Relaxed structures from a DFT study of HfCl4 adsorbed on bare NiAl(110)

They can include metastable forms and reference structures, such as a clean host or a free molecule. Learned potentials proposed many of the starting structures, and made any amorphous part.

A slab (Al32Cl4HfNi32), relaxed in r2SCAN+rVV10 with the first 32 atoms held:
69
Lattice="11.4299 0 0 -5.7149 8.0822 0 0 0 27" pbc="T T F"
Al 1.429 0 5
Al 4.286 0 5
Al 7.144 0 5
Al 10.001 0 5
Ni 0 2.021 5
Ni 2.857 2.021 5
Ni 5.715 2.021 5
Ni 8.572 2.021 5
Al -1.429 4.041 5
Al 1.429 4.041 5
Al 4.286 4.041 5
Al 7.144 4.041 5
Ni -2.857 6.062 5
Ni 0 6.062 5
Ni 2.857 6.062 5
Ni 5.715 6.062 5
Ni 0 0 7.021
Ni 2.857 0 7.021
Ni 5.715 0 7.021
Ni 8.572 0 7.021
Al -1.429 2.021 7.021
Al 1.429 2.021 7.021
Al 4.286 2.021 7.021
Al 7.144 2.021 7.021
Ni -2.857 4.041 7.021
Ni 0 4.041 7.021
Ni 2.857 4.041 7.021
Ni 5.715 4.041 7.021
Al -4.286 6.062 7.021
Al -1.429 6.062 7.021
Al 1.429 6.062 7.021
Al 4.286 6.062 7.021
Al 1.425 0 9.024
Al 4.29 0.001 9.024
Al 7.14 0 9.024
Al 10.005 0.001 9.024
Ni 0 2.019 8.998
Ni 2.871 2.02 9.037
Ni 8.557 2.02 9.046
Al -1.422 4.041 9.026
Al 1.422 4.043 9.027
Al 4.278 4.042 9.02
Al 7.152 4.041 9.019
Ni -2.871 6.063 9.037
Ni 0 6.064 8.998
Ni 2.873 6.063 9.046
Ni 5.715 2.037 9.056
Ni 5.715 6.046 9.057
Ni 2.858 0.001 10.913
Ni 5.714 0.007 10.914
Ni 8.572 0.001 10.913
Ni -2.84 4.043 10.906
Ni 0 4.042 10.936
Ni 2.84 4.041 10.906
Ni 5.716 8.076 10.914
Ni 5.715 4.042 10.954
Al -1.405 2.014 11.124
Al 1.407 2.016 11.125
Al -1.407 6.067 11.125
Al 1.404 6.07 11.124
Al 4.275 2.005 11.254
Al 7.154 2.002 11.255
Al -4.274 6.079 11.254
Al 4.276 6.082 11.256
Hf 5.716 4.042 13.345
Cl 4.06 2.304 13.831
Cl 7.399 2.318 13.808
Cl -4.06 5.782 13.83
Cl 4.031 5.768 13.804

A slab (Al32Cl4HfNi32), relaxed in r2SCAN+rVV10 with the first 32 atoms held:
69
Lattice="11.4299 0 0 -5.7149 8.0822 0 0 0 27" pbc="T T F"
Al 1.429 0 5
Al 4.286 0 5
Al 7.144 0 5
Al 10.001 0 5
Ni 0 2.021 5
Ni 2.857 2.021 5
Ni 5.715 2.021 5
Ni 8.572 2.021 5
Al -1.429 4.041 5
Al 1.429 4.041 5
Al 4.286 4.041 5
Al 7.144 4.041 5
Ni -2.857 6.062 5
Ni 0 6.062 5
Ni 2.857 6.062 5
Ni 5.715 6.062 5
Ni 0 0 7.021
Ni 2.857 0 7.021
Ni 5.715 0 7.021
Ni 8.572 0 7.021
Al -1.429 2.021 7.021
Al 1.429 2.021 7.021
Al 4.286 2.021 7.021
Al 7.144 2.021 7.021
Ni -2.857 4.041 7.021
Ni 0 4.041 7.021
Ni 2.857 4.041 7.021
Ni 5.715 4.041 7.021
Al -4.286 6.062 7.021
Al -1.429 6.062 7.021
Al 1.429 6.062 7.021
Al 4.286 6.062 7.021
Al 1.42 0 9.02
Al 4.294 -0.001 9.02
Al 9.994 0.001 9.027
Ni 0.015 2.022 9.046
Ni 5.701 2.022 9.037
Ni 8.572 2.022 8.998
Al -1.433 4.04 9.025
Al 1.433 4.042 9.024
Al 4.282 4.041 9.024
Al 7.148 4.041 9.024
Ni -0.015 6.061 9.046
Ni 2.857 6.059 8.998
Ni 5.729 6.06 9.037
Al 1.436 8.081 9.026
Ni 2.858 2.005 9.057
Ni -2.858 6.077 9.057
Ni 5.733 0.001 10.906
Ni 8.572 0 10.936
Ni -2.858 4.047 10.914
Ni 0 4.041 10.913
Ni 2.858 4.034 10.915
Ni 5.714 4.04 10.913
Ni 5.697 8.081 10.907
Ni 2.857 -0.001 10.955
Al 7.165 2.026 11.125
Al 9.977 2.028 11.124
Al 1.453 6.054 11.125
Al 4.265 6.056 11.125
Al 1.419 2.04 11.255
Al 4.298 2.036 11.256
Al -1.418 6.042 11.256
Al 7.131 6.044 11.255
Hf -2.859 8.08 13.346
Cl 1.171 1.721 13.809
Cl 4.512 1.736 13.832
Cl 6.916 6.338 13.83
Cl -1.174 6.353 13.804

A slab (Al32Cl4HfNi32), relaxed in rev-vdW-DF2 with the first 32 atoms held:
69
Lattice="11.5225 0 0 -5.7612 8.1476 0 0 0 27.2187" pbc="T T F"
Al 1.441 0 5.04
Al 4.321 0 5.04
Al 7.202 0 5.04
Al 10.082 0 5.04
Ni 0 2.037 5.04
Ni 2.88 2.037 5.04
Ni 5.761 2.037 5.04
Ni 8.641 2.037 5.04
Al -1.441 4.074 5.04
Al 1.441 4.074 5.04
Al 4.321 4.074 5.04
Al 7.202 4.074 5.04
Ni -2.88 6.111 5.04
Ni 0 6.111 5.04
Ni 2.88 6.111 5.04
Ni 5.761 6.111 5.04
Ni 0 0 7.078
Ni 2.88 0 7.078
Ni 5.761 0 7.078
Ni 8.641 0 7.078
Al -1.441 2.037 7.078
Al 1.441 2.037 7.078
Al 4.321 2.037 7.078
Al 7.202 2.037 7.078
Ni -2.88 4.074 7.078
Ni 0 4.074 7.078
Ni 2.88 4.074 7.078
Ni 5.761 4.074 7.078
Al -4.321 6.111 7.078
Al -1.441 6.111 7.078
Al 1.441 6.111 7.078
Al 4.321 6.111 7.078
Al 1.436 0 9.1
Al 4.325 0.001 9.1
Al 7.197 0 9.1
Al 10.086 0 9.1
Ni 0 2.035 9.07
Ni 2.893 2.036 9.106
Ni 8.628 2.036 9.117
Ni 5.761 2.054 9.124
Al -1.432 4.073 9.101
Al 1.432 4.075 9.101
Al 4.313 4.075 9.094
Al 7.21 4.074 9.093
Ni -2.893 6.112 9.107
Ni 0 6.114 9.07
Ni 2.895 6.112 9.117
Ni 5.761 6.094 9.124
Ni 2.881 0 11.006
Ni 5.76 0.006 11.007
Ni 8.642 0 11.006
Ni -2.866 4.075 10.995
Ni 0 4.074 11.031
Ni 2.866 4.073 10.995
Ni 5.762 4.074 11.047
Ni 5.762 8.143 11.007
Al -1.419 2.031 11.229
Al 1.421 2.033 11.23
Al -1.422 6.115 11.23
Al 1.419 6.118 11.229
Al 4.31 2.02 11.354
Al 7.211 2.017 11.353
Al -4.31 6.129 11.353
Al 4.311 6.132 11.355
Hf 5.762 4.074 13.457
Cl 4.098 2.329 13.942
Cl 7.455 2.344 13.92
Cl -4.097 5.82 13.94
Cl 4.07 5.806 13.919

A slab (Al32Cl4HfNi32), relaxed in vdW-DF2 with the first 32 atoms held:
69
Lattice="11.7522 0 0 -5.8761 8.3101 0 0 0 27.7614" pbc="T T F"
Al 1.469 0 5.141
Al 4.407 0 5.141
Al 7.346 0 5.141
Al 10.283 0 5.141
Ni 0 2.078 5.141
Ni 2.938 2.078 5.141
Ni 5.876 2.078 5.141
Ni 8.814 2.078 5.141
Al -1.469 4.155 5.141
Al 1.469 4.155 5.141
Al 4.407 4.155 5.141
Al 7.346 4.155 5.141
Ni -2.938 6.233 5.141
Ni 0 6.233 5.141
Ni 2.938 6.233 5.141
Ni 5.876 6.233 5.141
Ni 0 0 7.219
Ni 2.938 0 7.219
Ni 5.876 0 7.219
Ni 8.814 0 7.219
Al -1.469 2.078 7.219
Al 1.469 2.078 7.219
Al 4.407 2.078 7.219
Al 7.346 2.078 7.219
Ni -2.938 4.155 7.219
Ni 0 4.155 7.219
Ni 2.938 4.155 7.219
Ni 5.876 4.155 7.219
Al -4.407 6.233 7.219
Al -1.469 6.233 7.219
Al 1.469 6.233 7.219
Al 4.407 6.233 7.219
Ni 0.005 2.081 9.239
Ni -0.005 6.229 9.239
Al 1.472 0 9.29
Al 4.404 0.001 9.29
Al 10.289 0.007 9.288
Ni 2.944 2.082 9.254
Ni 5.89 2.094 9.291
Ni 8.793 2.084 9.286
Al -1.465 4.151 9.3
Al 1.465 4.159 9.3
Al 4.417 4.153 9.309
Al 7.335 4.157 9.309
Ni -2.944 6.229 9.254
Ni 2.959 6.227 9.286
Ni 5.862 6.217 9.291
Al 1.463 8.304 9.288
Ni 0.009 0.007 11.235
Ni 8.814 0.001 11.223
Ni -2.931 4.15 11.243
Ni 2.931 4.161 11.243
Ni -0.009 8.304 11.235
Ni 2.938 0 11.259
Ni 0 4.155 11.273
Ni 5.876 4.156 11.393
Al -1.448 2.073 11.456
Al 1.467 2.08 11.48
Al 4.398 2.07 11.452
Al -4.398 6.241 11.452
Al -1.467 6.231 11.48
Al 1.448 6.238 11.456
Al 7.348 2.045 11.657
Al 4.404 6.266 11.657
Hf 5.876 4.156 13.973
Cl 7.414 2.089 14.126
Cl 4.337 6.223 14.126
Cl 4.145 2.851 14.996
Cl 7.609 5.462 14.993
